Relaxed structures: R-3m NaHoS2(10-14) on Pm-3m SrTiO3(100)

1 cell of NaHoS2(10-14) on 2 of SrTiO3(100), with [1-210] along [010]; the film is strained by −0.8% and −2.1% in the plane and +1.0% along its normal. The learned potential PET-MAD placed the film on the substrate, for up to three pairs of terminations. DFT then relaxed up to 6 Å on each side of the interface, with the rest of the substrate held and the rest of the film rigid, and the same atoms of each slab alone.

The interface (7 Ho, 7 Na, 30 O, 14 S, 10 Sr and 10 Ti atoms), relaxed in r2SCAN+rVV10:
78
Lattice="3.902 0 0 0 7.804 0 0 0 50.4" pbc="T T F"
O 1.948 1.948 6.698
O 1.948 5.85 6.698
Sr 0.004 0.002 6.907
Sr 0.004 3.904 6.907
O 3.901 1.949 8.644
Ti 1.952 1.952 8.599
O 1.95 3.9 8.643
Ti 1.952 5.854 8.599
O 3.901 5.851 8.644
O 1.95 7.802 8.643
O 1.95 1.949 10.61
O 1.95 5.851 10.61
Sr 0.002 0.001 10.652
Sr 0.002 3.903 10.652
O 1.951 0 12.545
O 0 1.951 12.545
Ti 1.951 1.951 12.545
O 1.951 3.902 12.545
O 0 5.853 12.545
Ti 1.951 5.853 12.545
Sr 0 0 14.496
O 1.951 1.951 14.496
Sr 0 3.902 14.496
O 1.951 5.853 14.496
O 1.951 0 16.447
O 0 1.951 16.447
Ti 1.951 1.951 16.447
O 1.951 3.902 16.447
O 0 5.853 16.447
Ti 1.951 5.853 16.447
Sr 0 0 18.398
O 1.951 1.951 18.398
Sr 0 3.902 18.398
O 1.951 5.853 18.398
O 1.956 0.005 20.314
Ti 1.94 1.942 20.337
O 0.005 1.959 20.349
O 0.005 5.846 20.343
O 1.955 3.899 20.377
Ti 1.936 5.854 20.356
O 1.96 1.895 22.299
Sr 3.886 3.908 22.284
O 1.961 5.918 22.287
Sr 3.889 7.782 22.284
O 1.952 3.904 24.106
O 0.01 1.813 24.247
Ti 1.921 1.967 24.216
O 0.01 6.002 24.239
Ti 1.927 5.779 24.272
O 1.964 0.014 24.372
Ho 3.899 7.79 25.998
Na 0.002 3.928 26.614
S 1.958 1.909 26.667
S 1.956 5.917 26.652
S 0.005 7.765 29.052
Ho 1.956 1.753 29.375
Na 1.956 5.747 29.424
S 0.005 3.667 29.481
S 1.957 1.783 32.083
Ho 0.005 3.677 32.183
Na 0.005 7.58 32.184
S 1.955 5.573 32.286
S 0.006 3.683 34.91
Na 1.956 1.675 35.011
Ho 1.956 5.577 35.01
S 0.004 7.473 35.113
S 1.957 5.583 37.737
Na 0.005 3.575 37.838
Ho 0.005 7.477 37.837
S 1.955 1.569 37.94
S 0.006 7.497 40.589
Ho 1.956 1.56 40.701
S 0.005 3.471 40.722
Na 1.956 5.497 40.708
S 1.958 1.683 43.442
Ho 0.005 3.606 43.37
Na 0.007 7.385 43.534
S 1.958 5.369 43.683

The strained slab of R-3m NaHoS2(10-14) alone (7 Ho, 7 Na and 14 S atoms), relaxed in r2SCAN+rVV10:
28
Lattice="3.902 0 0 0 7.804 0 0 0 30.72" pbc="T T F"
S 1.956 5.827 6.724
Na 0.006 3.791 6.844
S 1.956 1.678 6.958
Ho 0.005 7.576 7.04
Ho 1.956 1.802 9.686
Na 1.956 5.665 9.669
S 0.005 7.706 9.66
S 0.005 3.653 9.799
S 1.957 1.792 12.431
Ho 0.005 3.686 12.531
Na 0.005 7.589 12.532
S 1.955 5.582 12.634
S 0.006 3.692 15.258
Na 1.956 1.684 15.359
Ho 1.956 5.586 15.358
S 0.004 7.482 15.461
S 1.957 5.592 18.085
Na 0.005 3.584 18.186
Ho 0.005 7.486 18.185
S 1.955 1.578 18.288
S 0.006 7.506 20.937
Ho 1.956 1.569 21.049
S 0.005 3.48 21.07
Na 1.956 5.506 21.056
Ho 0.006 3.615 23.718
S 1.959 1.692 23.79
Na 0.008 7.394 23.882
S 1.958 5.378 24.031

The interface (7 Ho, 7 Na, 30 O, 14 S, 10 Sr and 10 Ti atoms), relaxed in r2SCAN+rVV10:
78
Lattice="3.902 0 0 0 7.804 0 0 0 50.4" pbc="T T F"
O 1.989 0.034 6.564
O 0.046 1.979 6.57
O 1.989 3.936 6.564
O 0.046 5.881 6.57
Ti 1.89 1.905 6.658
Ti 1.89 5.807 6.658
Sr 3.867 3.886 8.398
Sr 3.867 7.788 8.398
O 1.97 1.957 8.498
O 1.97 5.859 8.498
O 1.979 0.001 10.449
O 0.022 1.952 10.448
O 1.979 3.902 10.449
O 0.022 5.854 10.448
Ti 1.908 1.948 10.466
Ti 1.908 5.85 10.466
Sr 0 0 12.388
O 1.951 1.951 12.388
Sr 0 3.902 12.388
O 1.951 5.853 12.388
O 1.951 0 14.339
O 0 1.951 14.339
Ti 1.951 1.951 14.339
O 1.951 3.902 14.339
O 0 5.853 14.339
Ti 1.951 5.853 14.339
Sr 0 0 16.29
O 1.951 1.951 16.29
Sr 0 3.902 16.29
O 1.951 5.853 16.29
O 1.951 0 18.241
O 0 1.951 18.241
Ti 1.951 1.951 18.241
O 1.951 3.902 18.241
O 0 5.853 18.241
Ti 1.951 5.853 18.241
Sr 3.901 0.023 20.152
O 1.951 1.953 20.16
Sr 3.901 3.879 20.151
O 1.952 5.852 20.212
O 0 1.948 22.074
O 1.952 3.921 22.136
O 1.952 7.786 22.127
Ti 1.95 1.948 22.18
O 0.001 5.856 22.192
Ti 1.949 5.855 22.163
Sr 3.901 0.04 23.889
Sr 0 3.859 23.875
O 1.952 1.941 24.036
O 1.952 5.872 24.246
Ho 1.952 5.813 26.52
Na 1.952 1.989 26.648
S 0.001 3.992 26.692
S 0.001 7.734 26.738
S 1.952 5.907 29.333
Na 0.001 3.878 29.507
Ho 0.001 7.741 29.492
S 1.952 1.82 29.578
S 0.002 7.761 32.199
Ho 1.952 1.851 32.299
Na 1.952 5.753 32.3
S 0.001 3.747 32.402
S 1.953 1.857 35.026
Ho 0.001 3.751 35.126
Na 0.001 7.653 35.127
S 1.952 5.646 35.229
S 0.002 3.756 37.853
Na 1.952 1.748 37.954
Ho 1.952 5.65 37.953
S 0.001 7.546 38.056
S 1.953 5.67 40.705
S 1.952 1.644 40.838
Na 0.001 3.67 40.824
Ho 0.001 7.537 40.817
Ho 1.953 1.779 43.486
Na 1.955 5.558 43.65
S 0.004 7.66 43.558
S 0.003 3.542 43.799
